Relaxed structures from a DFT study of gaseous RuBr(CO)3; name: bromotricarbonylruthenium

They can include metastable forms and fragments. An ion may have rearranged or come apart. Learned potentials proposed many of the starting structures.

The neutral form of RuBr(CO)3 (1 Br, 3 C, 3 O and 1 Ru atoms, doublet), relaxed in ωB97X-D3(BJ):
8
pbc="F F F"
Ru -0.113 0.025 -0.204
Br -1.316 0.298 -2.354
C 1.238 -1.007 -1.202
O 1.998 -1.593 -1.794
C -1.558 1.081 0.625
O -2.395 1.688 1.076
C 0.797 -0.184 1.431
O 1.348 -0.31 2.421

The cation of RuBr(CO)3 (1 Br, 3 C, 3 O and 1 Ru atoms, charge +1, singlet), relaxed in ωB97X-D3(BJ):
8
pbc="F F F"
Ru 0.362 0.743 -0.11
Br 2.574 1.428 0.069
C -1.589 0.771 -0.41
O -2.697 0.808 -0.585
C 0.516 -0.83 -1.105
O 0.654 -1.778 -1.691
C 0.134 -0.266 1.446
O 0.046 -0.875 2.385

The anion of RuBr(CO)3 (1 Br, 3 C, 3 O and 1 Ru atoms, charge -1, singlet), relaxed in ωB97X-D3(BJ):
8
pbc="F F F"
Ru 0.039 0.365 -0.322
Br -0.924 1.114 -2.538
C 1.043 -1.052 -1.091
O 1.517 -2.032 -1.466
C -1.546 0.754 0.648
O -2.525 0.787 1.253
C 0.913 0.101 1.258
O 1.484 -0.037 2.258
